Relaxed structures: Pm-3n Nb3Ge(100) on Cmcm HfSi2(010)

1 cell of Nb3Ge(100) on 2 of HfSi2(010), with [001] along [101]; the film is strained by +0.5% and +0.2% in the plane and −0.1% along its normal. The learned potential PET-MAD placed the film on the substrate, for up to three pairs of terminations. DFT then relaxed up to 6 Å on each side of the interface, with the rest of the substrate held and the rest of the film rigid, and the same atoms of each slab alone.

The interface (5 Ge, 8 Hf, 15 Nb and 16 Si atoms), relaxed in r2SCAN+rVV10:
44
Lattice="3.6382 3.6495 0 -3.6382 3.6495 0 0 0 40.32" pbc="T T F"
Si -0.911 1.825 7.081
Si -0.911 5.474 7.081
Hf -2.731 3.649 7.785
Hf 0.907 3.649 7.785
Si 0.908 1.827 9.852
Si -0.913 3.652 9.857
Si 2.725 3.652 9.857
Si 0.908 5.477 9.852
Hf -0.91 1.825 11.968
Hf -0.91 5.474 11.968
Si -2.729 3.649 12.726
Si 0.91 3.65 12.726
Si -0.91 3.649 14.278
Si 2.729 3.65 14.278
Hf 0.91 1.825 15.037
Hf 0.91 5.474 15.037
Si -0.905 1.827 17.17
Si 0.907 3.644 17.163
Si -2.731 3.653 17.165
Si -0.913 5.476 17.172
Hf -0.893 3.631 19.276
Hf 2.717 3.659 19.273
Si 0.867 5.517 20.003
Si 0.998 1.734 20.289
Nb -1.006 1.923 21.937
Nb 0.807 3.743 21.936
Ge -0.133 6.519 22.058
Nb -1.913 4.655 22.936
Nb 0.771 5.609 24.447
Ge -0.119 2.853 24.47
Nb 2.601 3.775 24.454
Nb -1.945 4.683 25.66
Nb -1.036 1.947 26.987
Nb 0.786 3.772 26.99
Ge -0.126 6.508 26.988
Nb -1.946 4.685 28.283
Ge -0.127 2.858 29.478
Nb 2.594 3.78 29.567
Nb 0.789 5.588 29.57
Nb -1.944 4.681 30.918
Nb -1.003 1.981 32.037
Nb 0.747 3.742 32.046
Ge -0.131 6.51 32.091
Nb -1.949 4.684 33.306

The strained slab of Pm-3n Nb3Ge(100) alone (5 Ge and 15 Nb atoms), relaxed in r2SCAN+rVV10:
20
Lattice="3.6382 3.6495 0 -3.6382 3.6495 0 0 0 25.6" pbc="T T F"
Nb -0.984 1.979 7.147
Nb 0.747 3.712 7.148
Ge -0.118 6.495 7.11
Nb -1.938 4.67 8.118
Ge -0.118 2.845 9.635
Nb 2.613 3.757 9.583
Nb 0.789 5.583 9.583
Nb -1.937 4.67 10.833
Nb -1.029 1.932 12.126
Nb 0.793 3.757 12.129
Ge -0.119 6.494 12.127
Nb -1.939 4.671 13.422
Ge -0.12 2.844 14.617
Nb 2.601 3.765 14.706
Nb 0.796 5.574 14.709
Nb -1.937 4.666 16.057
Nb -0.996 1.967 17.176
Nb 0.754 3.728 17.186
Ge -0.124 6.495 17.23
Nb -1.942 4.67 18.445

The interface (5 Ge, 8 Hf, 15 Nb and 16 Si atoms), relaxed in r2SCAN+rVV10:
44
Lattice="3.6382 3.6495 0 -3.6382 3.6495 0 0 0 38.4" pbc="T T F"
Hf -0.913 3.647 6.507
Hf 2.725 3.647 6.507
Si 0.906 1.823 6.713
Si 0.906 5.472 6.713
Si -0.91 1.821 8.501
Si -0.91 5.471 8.501
Hf -2.729 3.647 9.344
Hf 0.909 3.647 9.344
Si 0.91 1.825 11.416
Si -0.91 3.649 11.418
Si 2.729 3.65 11.418
Si 0.91 5.474 11.416
Hf -0.91 1.825 13.518
Hf -0.91 5.474 13.518
Si -2.73 3.645 14.256
Si 0.908 3.655 14.255
Si -0.919 3.636 15.831
Si 2.731 3.654 15.817
Hf 0.924 1.836 16.584
Hf 0.888 5.456 16.608
Si -0.879 1.852 18.635
Si -2.709 3.679 18.634
Si 0.959 3.56 18.806
Si -1.003 5.526 18.809
Nb -0.929 3.635 20.646
Nb 0.904 5.473 20.633
Ge 0.001 0.919 20.885
Nb 1.816 2.742 21.548
Nb -0.933 1.83 23.197
Nb -2.736 3.637 23.198
Ge -0.01 4.561 23.189
Nb 1.81 2.737 24.361
Ge -0.01 0.915 25.718
Nb -0.92 3.652 25.717
Nb 0.902 5.477 25.72
Nb 1.808 2.741 27.013
Ge -0.011 4.563 28.208
Nb -0.928 1.835 28.297
Nb -2.733 3.644 28.3
Nb 1.81 2.736 29.648
Ge -0.015 0.916 30.821
Nb -0.887 3.686 30.767
Nb 0.863 5.448 30.776
Nb 1.805 2.74 32.036

The interface (5 Ge, 8 Hf, 15 Nb and 16 Si atoms), relaxed in r2SCAN+rVV10:
44
Lattice="3.6382 3.6495 0 -3.6382 3.6495 0 0 0 38.4" pbc="T T F"
Si 0.906 1.823 6.501
Si -0.909 3.653 6.51
Si 2.729 3.653 6.51
Si 0.906 5.472 6.501
Hf -0.911 1.822 8.656
Hf -0.911 5.472 8.656
Si -2.729 3.647 9.316
Si 0.909 3.647 9.316
Si -0.91 3.649 10.893
Si 2.729 3.65 10.893
Hf 0.91 1.825 11.652
Hf 0.91 5.474 11.652
Si -0.91 1.825 13.754
Si -2.729 3.649 13.752
Si 0.91 3.65 13.752
Si -0.91 5.474 13.754
Hf 2.728 3.556 15.847
Hf -0.917 3.738 15.86
Si 0.717 1.832 16.784
Si 1.117 5.45 16.832
Si -0.901 5.549 18.02
Hf 0.678 3.509 18.945
Hf -2.637 3.742 18.852
Si -1.134 1.61 19.797
Nb -0.588 5.955 20.586
Nb -1.361 3.309 21.842
Nb 0.507 1.441 21.859
Ge 1.315 4.164 21.913
Nb -0.43 6.044 23.113
Nb -1.363 1.451 24.418
Nb 0.461 3.27 24.421
Ge -2.259 4.195 24.429
Nb -0.442 6.018 25.699
Nb 0.459 1.453 26.976
Nb -1.361 3.272 26.977
Ge 1.369 4.185 26.975
Nb -0.452 6.008 28.277
Nb -1.359 1.454 29.527
Nb 0.457 3.271 29.525
Ge -2.274 4.183 29.458
Nb -0.455 6.013 30.964
Nb 0.49 1.408 31.933
Nb -1.399 3.308 31.937
Ge 1.368 4.19 31.95

The strained slab of Pm-3n Nb3Ge(100) alone (5 Ge and 15 Nb atoms), relaxed in r2SCAN+rVV10:
20
Lattice="3.6382 3.6495 0 -3.6382 3.6495 0 0 0 25.6" pbc="T T F"
Nb -0.455 6.023 7.167
Ge 1.364 4.198 8.343
Nb 0.48 1.439 8.435
Nb -1.389 3.308 8.435
Nb -0.454 6.024 9.564
Nb -1.36 1.467 10.896
Nb 0.451 3.28 10.897
Ge -2.273 4.198 10.951
Nb -0.453 6.023 12.195
Nb 0.456 1.465 13.47
Nb -1.365 3.284 13.471
Ge 1.366 4.197 13.469
Nb -0.455 6.02 14.771
Nb -1.362 1.465 16.021
Nb 0.454 3.283 16.019
Ge -2.277 4.195 15.952
Nb -0.458 6.025 17.458
Nb 0.487 1.42 18.427
Nb -1.403 3.32 18.431
Ge 1.365 4.202 18.444
